Relaxed structures: P21/m HfS3(001) on P-4m2 AlInAs2(100) [zincblende (110)]

4 cells of HfS3(001) on 3 of AlInAs2(100), with [010] along [011]; the film is strained by +0.5% and −0.4% in the plane and +0.2% along its normal. The learned potential PET-MAD placed the film on the substrate, for up to three pairs of terminations. DFT then relaxed up to 6 Å on each side of the interface, with the rest of the substrate held and the rest of the film rigid, and the same atoms of each slab alone.

The interface (18 Al, 36 As, 24 Hf, 18 In and 72 S atoms), relaxed in r2SCAN+rVV10:
168
Lattice="4.1398 5.8982 0 -8.2796 5.8982 0 0 0 64" pbc="T T F"
As -0.004 1.471 6.961
As -4.144 7.369 6.961
As -0.004 7.369 6.961
Al -2.074 2.555 7.704
Al -6.213 8.454 7.704
Al -2.074 8.454 7.704
In 0.002 0.035 9.192
In -4.138 5.933 9.192
In 0.002 5.933 9.192
As -2.07 4.321 9.371
As 2.07 4.321 9.371
As -2.069 10.219 9.371
As 0 1.577 11.358
Al -2.07 2.933 11.413
As -4.14 7.475 11.358
As 0 7.475 11.358
Al -6.21 8.831 11.413
Al -2.07 8.831 11.413
In 0 0 13.456
As -2.07 4.297 13.456
As 2.07 4.297 13.456
In -4.14 5.898 13.456
In 0 5.898 13.456
As -2.07 10.195 13.456
As 0 1.601 15.526
Al -2.07 2.949 15.526
Al 2.07 2.949 15.526
As -4.14 7.499 15.526
As 0 7.499 15.526
Al -2.07 8.847 15.526
In 0 0 17.596
As -2.07 4.297 17.596
As 2.07 4.297 17.596
In -4.14 5.898 17.596
In 0 5.898 17.596
As -2.07 10.195 17.596
As 0 1.601 19.666
Al -2.07 2.949 19.666
Al 2.07 2.949 19.666
As -4.14 7.499 19.666
As 0 7.499 19.666
Al -2.07 8.847 19.666
In 0 0 21.736
As -2.07 4.297 21.736
As 2.07 4.297 21.736
In -4.14 5.898 21.736
In 0 5.898 21.736
As -2.07 10.195 21.736
As 0 1.601 23.806
Al -2.07 2.949 23.806
Al 2.07 2.949 23.806
As -4.14 7.499 23.806
As 0 7.499 23.806
Al -2.07 8.847 23.806
As -2.073 4.29 25.868
As 2.067 4.28 25.883
In -4.143 5.904 25.874
In 0.002 5.899 25.873
As -2.069 10.181 25.878
In -4.139 11.791 25.867
As -0.002 1.613 27.956
Al -2.066 2.978 27.969
Al 2.064 2.978 28.002
As -4.139 7.524 27.965
As 0.005 7.512 27.965
Al -2.064 8.877 27.992
In -4.131 5.512 29.592
In 0.014 5.518 29.619
In -4.151 11.399 29.586
As -2.064 4.095 30.143
As 2.07 4.079 30.199
As -2.067 10.011 30.16
S -0.203 2.646 33.243
S 0.278 6.686 33.221
S -4.311 5.574 33.256
S -3.877 9.653 33.287
S 1.994 5.525 33.413
S -6.026 6.753 33.356
S -2.174 8.462 33.378
S -1.901 3.826 33.45
Hf -2.023 1.725 34.889
Hf -6.167 4.657 34.873
Hf 0.049 4.663 34.883
Hf -4.097 7.615 34.876
S 0.048 0.243 35.793
S -4.098 3.187 35.793
S 2.114 3.187 35.79
S -2.022 6.142 35.793
S -0.979 3.187 36.746
S -5.126 6.133 36.73
S 1.073 6.146 36.739
S -3.065 9.091 36.736
Hf 1.08 1.714 37.649
Hf -3.06 4.663 37.649
Hf 3.15 4.663 37.649
Hf -0.99 7.612 37.649
S -0.8 0.852 39.195
S -3.254 2.589 39.201
S -4.939 3.801 39.195
S 1.27 3.801 39.195
S -7.393 5.538 39.201
S -1.184 5.538 39.201
S -2.87 6.75 39.195
S -5.324 8.487 39.201
S -1.11 3.267 42.267
S -2.796 4.476 42.278
S -5.249 6.216 42.267
S 0.96 6.216 42.267
S -6.936 7.425 42.278
S -0.727 7.425 42.278
S -3.18 9.165 42.267
S -4.866 10.374 42.278
Hf -2.985 2.394 43.824
Hf -7.125 5.343 43.824
Hf -0.915 5.343 43.824
Hf -5.055 8.292 43.824
S -0.912 0.922 44.733
S -5.052 3.871 44.733
S 1.158 3.871 44.733
S -2.982 6.82 44.733
S -1.948 3.868 45.675
S -6.088 6.817 45.675
S 0.122 6.817 45.675
S -4.018 9.766 45.675
Hf 0.123 2.396 46.586
Hf -4.017 5.346 46.586
Hf 2.192 5.345 46.586
Hf -1.947 8.295 46.586
S -0.071 0.322 48.138
S -1.757 1.534 48.132
S -4.211 3.271 48.138
S 1.998 3.271 48.138
S -5.897 4.483 48.132
S 0.313 4.483 48.132
S -2.141 6.22 48.138
S -3.827 7.432 48.132
S 0.386 2.209 51.215
S -2.067 3.949 51.205
S -3.754 5.158 51.215
S 2.456 5.158 51.215
S -6.207 6.898 51.205
S 0.003 6.898 51.205
S -1.684 8.107 51.215
S -4.137 9.847 51.205
Hf -3.943 3.076 52.761
Hf -8.082 6.025 52.761
Hf -1.873 6.025 52.761
Hf -6.013 8.974 52.761
S -1.871 1.6 53.663
S -6.011 4.549 53.663
S 0.199 4.549 53.663
S -3.941 7.498 53.663
S -2.907 4.55 54.603
S -7.046 7.499 54.603
S -0.837 7.499 54.603
S -4.976 10.448 54.603
Hf -0.838 3.077 55.509
Hf -4.978 6.026 55.509
Hf 1.232 6.026 55.509
Hf -2.908 8.976 55.509
S -1.03 1.007 57.064
S -2.724 2.207 57.052
S -5.17 3.956 57.064
S 1.039 3.956 57.064
S -6.864 5.156 57.052
S -0.654 5.156 57.052
S -3.1 6.905 57.064
S -4.794 8.105 57.052

The strained slab of P21/m HfS3(001) alone (24 Hf and 72 S atoms), relaxed in r2SCAN+rVV10:
96
Lattice="4.1398 5.8982 0 -8.2796 5.8982 0 0 0 38.4" pbc="T T F"
S -0.137 2.595 7.324
S -1.84 3.791 7.33
S -4.277 5.543 7.325
S 1.933 5.544 7.324
S -5.98 6.74 7.33
S 0.23 6.74 7.33
S -2.207 8.493 7.325
S -3.91 9.689 7.33
Hf -2.022 1.717 8.88
Hf -6.161 4.666 8.88
Hf 0.048 4.666 8.88
Hf -4.091 7.615 8.88
S 0.048 0.242 9.792
S -4.091 3.191 9.791
S 2.118 3.191 9.791
S -2.022 6.14 9.792
S -0.987 3.191 10.734
S -5.126 6.14 10.734
S 1.083 6.14 10.734
S -3.056 9.089 10.734
Hf 1.083 1.715 11.645
Hf -3.057 4.664 11.645
Hf 3.153 4.664 11.645
Hf -0.987 7.613 11.645
S -0.797 0.853 13.192
S -3.251 2.59 13.198
S -4.937 3.802 13.192
S 1.273 3.802 13.192
S -7.391 5.539 13.198
S -1.181 5.539 13.198
S -2.867 6.751 13.192
S -5.321 8.488 13.198
S -1.107 3.268 16.264
S -2.794 4.477 16.275
S -5.247 6.217 16.264
S 0.963 6.217 16.264
S -6.934 7.426 16.275
S -0.724 7.426 16.275
S -3.177 9.166 16.264
S -4.864 10.375 16.275
Hf -2.982 2.395 17.821
Hf -7.122 5.344 17.821
Hf -0.913 5.344 17.821
Hf -5.052 8.293 17.821
S -0.909 0.923 18.73
S -5.049 3.872 18.73
S 1.16 3.872 18.73
S -2.979 6.821 18.73
S -1.945 3.869 19.672
S -6.085 6.818 19.672
S 0.125 6.818 19.672
S -4.015 9.767 19.672
Hf 0.125 2.397 20.582
Hf -4.014 5.346 20.582
Hf 2.195 5.346 20.582
Hf -1.945 8.295 20.582
S -0.069 0.323 22.135
S -1.754 1.535 22.129
S -4.208 3.272 22.135
S 2.001 3.272 22.135
S -5.894 4.484 22.129
S 0.315 4.484 22.129
S -2.139 6.221 22.135
S -3.824 7.433 22.129
S 0.389 2.21 25.212
S -2.064 3.95 25.201
S -3.751 5.159 25.212
S 2.458 5.159 25.212
S -6.204 6.899 25.201
S 0.005 6.899 25.201
S -1.681 8.108 25.212
S -4.134 9.848 25.201
Hf -3.94 3.077 26.758
Hf -8.08 6.026 26.758
Hf -1.87 6.026 26.758
Hf -6.01 8.975 26.758
S -1.869 1.601 27.66
S -6.008 4.55 27.66
S 0.201 4.55 27.66
S -3.939 7.499 27.66
S -2.904 4.55 28.6
S -7.044 7.499 28.6
S -0.834 7.499 28.6
S -4.974 10.449 28.6
Hf -0.836 3.078 29.506
Hf -4.975 6.027 29.506
Hf 1.234 6.027 29.506
Hf -2.905 8.976 29.506
S -2.721 2.207 31.049
S -6.861 5.157 31.049
S -0.652 5.156 31.049
S -4.791 8.106 31.049
S -1.028 1.008 31.061
S -5.168 3.957 31.061
S 1.042 3.957 31.061
S -3.098 6.906 31.061

The interface (18 Al, 36 As, 24 Hf, 18 In and 72 S atoms), relaxed in r2SCAN+rVV10:
168
Lattice="4.1398 5.8982 0 -8.2796 5.8982 0 0 0 64" pbc="T T F"
As -2.072 4.077 6.899
As 2.068 4.076 6.899
As -2.072 9.975 6.899
In -4.142 5.458 7.554
In -0.002 5.458 7.554
In -4.142 11.356 7.554
As 0.001 1.599 9.146
Al -2.068 2.947 9.081
As -4.139 7.498 9.146
As 0.001 7.498 9.146
Al -6.208 8.846 9.081
Al -2.068 8.846 9.081
As -2.066 4.267 11.203
As 2.074 4.267 11.203
In -4.136 5.884 11.241
In 0.004 5.884 11.241
As -2.066 10.165 11.203
In -4.136 11.782 11.241
As 0 1.601 13.287
Al -2.07 2.949 13.287
Al 2.07 2.949 13.287
As -4.14 7.499 13.287
As 0 7.499 13.287
Al -2.07 8.847 13.287
In 0 0 15.357
As -2.07 4.297 15.357
As 2.07 4.297 15.357
In -4.14 5.898 15.357
In 0 5.898 15.357
As -2.07 10.195 15.357
As 0 1.601 17.426
Al -2.07 2.949 17.426
Al 2.07 2.949 17.426
As -4.14 7.499 17.426
As 0 7.499 17.426
Al -2.07 8.847 17.426
In 0 0 19.496
As -2.07 4.297 19.496
As 2.07 4.297 19.496
In -4.14 5.898 19.496
In 0 5.898 19.496
As -2.07 10.195 19.496
As 0 1.601 21.566
Al -2.07 2.949 21.566
Al 2.07 2.949 21.566
As -4.14 7.499 21.566
As 0 7.499 21.566
Al -2.07 8.847 21.566
In 0 0 23.636
As -2.07 4.297 23.636
As 2.07 4.297 23.636
In -4.14 5.898 23.636
In 0 5.898 23.636
As -2.07 10.195 23.636
As 0 1.568 25.748
Al -2.07 2.933 25.679
As -4.142 7.475 25.732
As -0.004 7.471 25.739
Al -6.212 8.838 25.683
Al -2.073 8.838 25.681
As -2.074 4.313 27.732
As 2.069 4.329 27.733
As -2.076 10.228 27.732
In -0.003 0.043 27.926
In -4.139 5.927 27.881
In -0.007 5.926 27.895
Al -2.076 2.543 29.406
Al -6.216 8.456 29.403
Al -2.07 8.452 29.395
As -0.011 7.344 30.135
As -4.142 7.355 30.106
As -0.002 1.472 30.168
S -1.824 5.329 33.331
S 1.889 7.122 33.34
S -5.95 8.257 33.323
S -2.256 10.061 33.314
S -0.118 4.134 33.393
S 0.193 8.322 33.439
S -3.961 11.25 33.424
S -4.253 7.063 33.473
Hf -2.028 3.273 34.931
Hf -6.181 6.214 34.934
Hf 0.037 6.222 34.928
Hf -4.107 9.163 34.939
S 0.036 1.795 35.842
S -4.105 4.742 35.847
S 2.103 4.742 35.845
S -2.033 7.693 35.847
S -1 4.748 36.785
S -5.15 7.693 36.793
S 1.076 7.692 36.787
S -3.066 10.636 36.789
Hf 1.07 3.268 37.702
Hf -3.07 6.217 37.702
Hf 3.14 6.217 37.702
Hf -1 9.166 37.702
S -0.81 2.405 39.248
S -4.95 5.355 39.248
S 1.26 5.355 39.248
S -2.88 8.304 39.248
S -3.264 4.142 39.254
S -7.404 7.091 39.254
S -1.194 7.091 39.254
S -5.334 10.04 39.254
S 1.333 3.08 42.331
S -1.12 4.821 42.32
S -2.807 6.029 42.331
S 3.403 6.029 42.331
S -5.26 7.77 42.32
S 0.95 7.77 42.32
S -0.737 8.978 42.331
S -3.19 10.719 42.32
Hf -2.996 3.947 43.877
Hf -7.135 6.897 43.877
Hf -0.926 6.897 43.877
Hf -5.066 9.846 43.877
S -0.923 2.475 44.786
S -5.062 5.424 44.786
S 1.147 5.424 44.786
S -2.992 8.373 44.786
S -1.958 5.422 45.728
S -6.098 8.371 45.728
S 0.112 8.371 45.728
S -4.028 11.32 45.728
Hf 0.112 3.95 46.639
Hf -4.028 6.899 46.639
Hf 2.182 6.899 46.639
Hf -1.958 9.848 46.639
S -0.082 1.875 48.191
S -1.768 3.087 48.185
S -4.222 4.824 48.191
S 1.988 4.824 48.191
S -5.907 6.037 48.185
S 0.302 6.037 48.185
S -2.152 7.773 48.191
S -3.837 8.986 48.185
S 0.376 3.762 51.269
S -2.078 5.503 51.258
S -3.764 6.711 51.269
S 2.445 6.711 51.269
S -6.217 8.452 51.258
S -0.008 8.452 51.258
S -1.694 9.661 51.269
S -4.147 11.401 51.258
Hf 0.187 1.68 52.814
Hf -3.953 4.63 52.814
Hf 2.257 4.63 52.814
Hf -1.883 7.579 52.814
S -1.882 3.154 53.716
S -6.022 6.103 53.716
S 0.188 6.103 53.716
S -3.952 9.052 53.716
S 1.223 3.154 54.656
S -2.917 6.103 54.656
S 3.293 6.103 54.656
S -0.847 9.052 54.656
Hf -0.849 4.631 55.562
Hf -4.988 7.58 55.562
Hf 1.221 7.58 55.562
Hf -2.918 10.529 55.562
S -1.041 2.56 57.117
S -2.735 3.76 57.105
S -5.181 5.509 57.117
S 1.029 5.509 57.117
S -6.874 6.709 57.105
S -0.665 6.709 57.105
S -3.111 8.458 57.117
S -4.804 9.658 57.105
